Relaxed structures: Pm-3m Ba3SnO(110) on I4/mmm TiAl3(112)

2 cells of Ba3SnO(110) on 3 of TiAl3(112), with [001] along [1-10]; the film is strained by −0.8% and −1.4% in the plane and +0.8% along its normal. The learned potential PET-MAD placed the film on the substrate, for up to three pairs of terminations. DFT then relaxed up to 6 Å on each side of the interface, with the rest of the substrate held and the rest of the film rigid, and the same atoms of each slab alone.

The interface (54 Al, 18 Ba, 6 O, 6 Sn and 18 Ti atoms), relaxed in r2SCAN+rVV10:
102
Lattice="0 5.3961 0 -15.1633 0 0 0 0 38.4" pbc="T T F"
Al -12.444 0.004 6.673
Al -7.389 0.004 6.673
Al -2.335 0.004 6.673
Al -14.844 1.389 6.727
Al -9.789 1.389 6.727
Al -4.735 1.389 6.727
Al -14.846 4.015 6.728
Al -9.791 4.015 6.728
Al -4.737 4.015 6.728
Ti -12.25 2.7 6.781
Ti -7.196 2.7 6.781
Ti -2.141 2.7 6.781
Ti -10.835 0.001 8.97
Ti -5.78 0.001 8.97
Ti -0.726 0.001 8.97
Al -13.354 1.349 8.998
Al -8.3 1.349 8.998
Al -3.245 1.349 8.998
Al -10.803 2.699 9.033
Al -5.748 2.699 9.033
Al -0.694 2.699 9.033
Al -13.353 4.047 8.998
Al -8.299 4.047 8.998
Al -3.244 4.047 8.998
Al -14.43 0 11.28
Al -9.375 0 11.28
Al -4.321 0 11.28
Al -11.902 1.349 11.28
Al -6.848 1.349 11.28
Al -1.793 1.349 11.28
Ti -14.43 2.698 11.28
Ti -9.375 2.698 11.28
Ti -4.321 2.698 11.28
Al -11.902 4.047 11.28
Al -6.848 4.047 11.28
Al -1.793 4.047 11.28
Ti -12.989 0 13.561
Ti -7.935 0 13.561
Ti -2.88 0 13.561
Al -10.462 1.349 13.561
Al -5.408 1.349 13.561
Al -0.353 1.349 13.561
Al -12.989 2.698 13.561
Al -7.935 2.698 13.561
Al -2.88 2.698 13.561
Al -10.462 4.047 13.561
Al -5.408 4.047 13.561
Al -0.353 4.047 13.561
Al -11.55 0.001 15.813
Al -6.479 0 15.806
Al -1.458 0.001 15.848
Al -14.051 1.322 15.82
Al -9.031 1.348 15.827
Al -9.033 4.048 15.823
Al -14.052 4.076 15.819
Al -3.97 1.347 15.883
Ti -11.542 2.699 15.881
Ti -6.481 2.697 15.88
Ti -1.433 2.699 15.888
Al -3.97 4.05 15.884
Al -7.58 1.301 18.024
Al -14.852 2.7 17.981
Al -7.579 4.098 18.012
Ti -10.1 5.396 18.026
Ti -15.157 0.003 18.1
Ti -5.102 0.002 18.121
Al -2.494 1.313 18.148
Al -2.495 4.09 18.15
Al -12.544 1.3 18.169
Al -12.544 4.098 18.169
Al -10.064 2.699 18.288
Al -4.951 2.7 18.324
Ba -0.386 2.74 21.042
Ba -7.856 2.747 21.071
Ba -10.752 5.315 21.672
Ba -3.072 0.111 21.789
O -2.531 2.655 22.527
O -10.117 2.901 22.513
Sn -14.209 0.035 22.796
Sn -6.531 0.058 22.817
Ba -12.136 2.723 24.288
Ba -4.553 2.76 24.311
Ba -0.95 2.734 24.519
Ba -8.541 2.774 24.492
Ba -13.996 0.052 26.419
Sn -10.205 0.05 26.422
Ba -6.415 0.052 26.419
Sn -2.623 0.05 26.422
O -13.996 2.751 26.419
O -6.414 2.751 26.419
Ba -8.505 2.749 28.156
Ba -0.923 2.749 28.156
Ba -12.216 2.748 28.534
Ba -4.635 2.748 28.534
Sn -14.097 0.05 30.111
Sn -6.516 0.05 30.111
O -9.875 2.748 30.344
O -2.294 2.748 30.344
Ba -10.379 0.052 30.484
Ba -2.797 0.052 30.484
Ba -7.813 2.749 31.796
Ba -0.231 2.749 31.796

The strained slab of Pm-3m Ba3SnO(110) alone (18 Ba, 6 O and 6 Sn atoms), relaxed in r2SCAN+rVV10:
30
Lattice="0 5.3961 0 -15.1633 0 0 0 0 24" pbc="T T F"
Ba -0.234 2.747 6.588
Ba -7.815 2.752 6.588
Ba -10.446 0.048 7.955
Ba -2.864 0.056 7.956
O -2.292 2.74 8.041
O -9.874 2.759 8.042
Sn -14.141 0.049 8.359
Sn -6.559 0.054 8.359
Ba -12.218 2.748 10.024
Ba -4.637 2.751 10.024
Ba -8.496 2.749 10.19
Ba -0.915 2.749 10.19
Ba -14.027 0.052 12.021
Sn -10.236 0.051 12.023
Ba -6.446 0.052 12.021
Sn -2.654 0.051 12.023
O -14.027 2.751 12.02
O -6.445 2.751 12.02
Ba -8.536 2.749 13.757
Ba -0.954 2.749 13.757
Ba -12.247 2.748 14.135
Ba -4.665 2.748 14.135
Sn -14.128 0.05 15.713
Sn -6.546 0.05 15.713
O -9.906 2.749 15.945
O -2.324 2.749 15.945
Ba -10.409 0.053 16.085
Ba -2.828 0.053 16.085
Ba -7.844 2.749 17.398
Ba -0.262 2.749 17.398
